Relaxed structures from a DFT study of these cases:
- Pb (Fm-3m)
- pseudomorphic Pb on monolayer MoS2

They can include metastable forms and reference structures, such as a clean host or a free molecule. Learned potentials proposed many of the starting structures, and made any amorphous part.

Whole layers (MoPbS2), relaxed in r2SCAN+rVV10:
4
Lattice="3.1724 0 0 1.5862 2.7474 0 0 0 25.1" pbc="T T F"
S 1.586 0.916 1.613
Mo 0 0 3.169
S 1.586 0.916 4.732
Pb 0 0 8.203

Whole layers (MoPbS2), relaxed in r2SCAN+rVV10:
4
Lattice="3.1724 0 0 1.5862 2.7474 0 0 0 25.1" pbc="T T F"
S 1.586 0.916 1.816
Mo 0 0 3.373
S 1.586 0.916 4.936
Pb 1.586 0.916 8.312

Whole layers (MoPbS2), relaxed in r2SCAN+rVV10:
4
Lattice="3.1724 0 0 1.5862 2.7474 0 0 0 25.1" pbc="T T F"
S 1.786 1.031 1.681
Mo 0.2 0.116 3.237
S 1.786 1.031 4.801
Pb 3.365 1.943 8.198

Whole layers (MoPbS2), relaxed in PBEsol:
4
Lattice="3.1408 0 0 1.5704 2.72 0 0 0 24.85" pbc="T T F"
S 1.57 0.907 1.78
Mo 0 0 3.339
S 1.57 0.907 4.905
Pb 1.57 0.907 8.247

Whole layers (MoPbS2), relaxed in rev-vdW-DF2:
4
Lattice="3.1701 0 0 1.585 2.7454 0 0 0 25.0817" pbc="T T F"
S 1.585 0.915 1.802
Mo 0 0 3.37
S 1.585 0.915 4.946
Pb 1.585 0.915 8.319

Whole layers (MoPb2S2), relaxed in r2SCAN+rVV10:
5
Lattice="3.1724 0 0 1.5862 2.7474 0 0 0 25.1" pbc="T T F"
S 1.586 0.916 1.796
Mo 0 0 3.352
S 1.586 0.916 4.91
Pb 1.586 0.916 8.244
Pb 3.172 1.832 11.167

Whole layers (MoPb2S2), relaxed in r2SCAN+rVV10:
5
Lattice="3.1724 0 0 1.5862 2.7474 0 0 0 25.1" pbc="T T F"
S 1.586 0.916 1.694
Mo 0 0 3.249
S 1.586 0.916 4.812
Pb 3.172 1.832 7.958
Pb 0 0 10.874

Whole layers (MoPb2S2), relaxed in r2SCAN+rVV10:
5
Lattice="3.1724 0 0 1.5862 2.7474 0 0 0 25.1" pbc="T T F"
S 1.586 0.916 1.707
Mo 0 0 3.263
S 1.586 0.916 4.826
Pb 3.172 1.832 7.944
Pb 1.586 0.916 10.848

Whole layers (MoPb2S2), relaxed in r2SCAN+rVV10:
5
Lattice="3.1724 0 0 1.5862 2.7474 0 0 0 25.1" pbc="T T F"
S 1.648 0.952 1.726
Mo 0.063 0.036 3.281
S 1.649 0.952 4.843
Pb 3.08 1.778 7.983
Pb 0.698 0.403 10.914

Whole layers (MoPb2S2), relaxed in r2SCAN+rVV10:
5
Lattice="3.1724 0 0 1.5862 2.7474 0 0 0 25.1" pbc="T T F"
S 1.586 0.916 1.698
Mo 0 0 3.253
S 1.586 0.916 4.816
Pb 0 0 7.99
Pb 1.586 0.916 10.884

Whole layers (MoPb2S2), relaxed in r2SCAN+rVV10:
5
Lattice="3.1724 0 0 1.5862 2.7474 0 0 0 25.1" pbc="T T F"
S 1.586 0.916 1.684
Mo 0 0 3.24
S 1.586 0.916 4.802
Pb 0 0 8.007
Pb 3.172 1.832 10.907

Whole layers (MoPb2S2), relaxed in r2SCAN+rVV10:
5
Lattice="3.1724 0 0 1.5862 2.7474 0 0 0 25.1" pbc="T T F"
S 1.598 0.923 1.715
Mo 0.012 0.007 3.271
S 1.598 0.923 4.833
Pb 0.007 0.004 8.031
Pb 2.337 1.349 10.95

Whole layers (MoPb2S2), relaxed in PBEsol:
5
Lattice="3.1408 0 0 1.5704 2.72 0 0 0 24.85" pbc="T T F"
S 1.57 0.905 1.682
Mo 1.57 2.718 3.241
S 1.57 0.905 4.809
Pb 3.141 1.816 7.847
Pb 1.57 0.91 10.759

Whole layers (MoPb2S2), relaxed in rev-vdW-DF2:
5
Lattice="3.1701 0 0 1.585 2.7454 0 0 0 25.0817" pbc="T T F"
S 1.584 0.915 1.694
Mo 3.169 0 3.262
S 1.584 0.915 4.84
Pb 3.172 1.83 7.92
Pb 1.587 0.915 10.877

Whole layers (MoPb3S2), relaxed in r2SCAN+rVV10:
6
Lattice="3.1724 0 0 1.5862 2.7474 0 0 0 25.1" pbc="T T F"
S 1.586 0.916 1.482
Mo 0 0 3.038
S 1.586 0.916 4.602
Pb 3.172 1.832 7.898
Pb 1.586 0.916 10.992
Pb 3.172 1.832 14.141

Whole layers (MoPb3S2), relaxed in r2SCAN+rVV10:
6
Lattice="3.1724 0 0 1.5862 2.7474 0 0 0 25.1" pbc="T T F"
S 1.586 0.916 1.5
Mo 0 0 3.056
S 1.586 0.916 4.62
Pb 3.172 1.832 7.9
Pb 0 0 10.989
Pb 1.586 0.916 14.116

Whole layers (MoPb3S2), relaxed in r2SCAN+rVV10:
6
Lattice="3.1724 0 0 1.5862 2.7474 0 0 0 25.1" pbc="T T F"
S 1.586 0.916 1.492
Mo 0 0 3.048
S 1.586 0.916 4.612
Pb 3.172 1.832 7.896
Pb 0 0 10.995
Pb 3.172 1.832 14.137

Whole layers (MoPb3S2), relaxed in r2SCAN+rVV10:
6
Lattice="3.1724 0 0 1.5862 2.7474 0 0 0 25.1" pbc="T T F"
S 1.482 0.855 1.521
Mo 4.654 2.687 3.077
S 1.482 0.856 4.641
Pb 2.767 1.597 7.923
Pb 0.357 0.206 11.023
Pb 2.741 1.583 14.156

Whole layers (MoPb3S2), relaxed in r2SCAN+rVV10:
6
Lattice="3.1724 0 0 1.5862 2.7474 0 0 0 25.1" pbc="T T F"
S 1.586 0.916 1.482
Mo 0 0 3.038
S 1.586 0.916 4.601
Pb 0 0 7.943
Pb 1.586 0.916 11.024
Pb 3.172 1.832 14.155

Whole layers (MoPb3S2), relaxed in r2SCAN+rVV10:
6
Lattice="3.1724 0 0 1.5862 2.7474 0 0 0 25.1" pbc="T T F"
S 1.586 0.916 1.474
Mo 0 0 3.029
S 1.586 0.916 4.592
Pb 0 0 7.942
Pb 1.586 0.916 11.032
Pb 0 0 14.175

Whole layers (MoPb3S2), relaxed in r2SCAN+rVV10:
6
Lattice="3.1724 0 0 1.5862 2.7474 0 0 0 25.1" pbc="T T F"
S 1.586 0.916 1.476
Mo 0 0 3.032
S 1.586 0.916 4.595
Pb 0 0 7.945
Pb 3.172 1.832 11.04
Pb 0 0 14.179

Whole layers (MoPb3S2), relaxed in r2SCAN+rVV10:
6
Lattice="3.1724 0 0 1.5862 2.7474 0 0 0 25.1" pbc="T T F"
S 1.586 0.004 1.51
Mo 1.586 1.836 3.066
S 1.586 0.004 4.63
Pb 3.172 0.918 7.917
Pb 3.172 2.745 11.002
Pb 1.586 1.819 14.141

Whole layers (MoPb3S2), relaxed in r2SCAN+rVV10:
6
Lattice="3.1724 0 0 1.5862 2.7474 0 0 0 25.1" pbc="T T F"
S 1.586 0.916 1.643
Mo 0 0 3.2
S 1.586 0.916 4.762
Pb 1.586 0.916 8.141
Pb 3.172 1.832 11.248
Pb 0 0 14.361

Whole layers (MoPb3S2), relaxed in r2SCAN+rVV10:
6
Lattice="3.1724 0 0 1.5862 2.7474 0 0 0 25.1" pbc="T T F"
S 1.586 0.916 1.63
Mo 0 0 3.187
S 1.586 0.916 4.749
Pb 1.586 0.916 8.144
Pb 3.172 1.832 11.26
Pb 1.586 0.916 14.384

Whole layers (MoPb3S2), relaxed in r2SCAN+rVV10:
6
Lattice="3.1724 0 0 1.5862 2.7474 0 0 0 25.1" pbc="T T F"
S 2.002 1.156 1.688
Mo 0.416 0.24 3.245
S 2.002 1.156 4.808
Pb 0.651 0.376 8.152
Pb 3.011 1.738 11.246
Pb 0.643 0.371 14.377

Whole layers (MoPb3S2), relaxed in PBEsol:
6
Lattice="3.1408 0 0 1.5704 2.72 0 0 0 24.85" pbc="T T F"
S 2.031 1.171 1.477
Mo 0.461 0.264 3.037
S 2.032 1.171 4.604
Pb 3.24 1.874 7.837
Pb 0.808 0.469 10.935
Pb 3.206 1.852 14.059

Whole layers (MoPb3S2), relaxed in rev-vdW-DF2:
6
Lattice="3.1701 0 0 1.585 2.7454 0 0 0 25.0817" pbc="T T F"
S 2.01 1.16 1.494
Mo 0.425 0.245 3.062
S 2.01 1.16 4.64
Pb 3.312 1.916 7.896
Pb 0.855 0.495 11.031
Pb 3.277 1.888 14.201
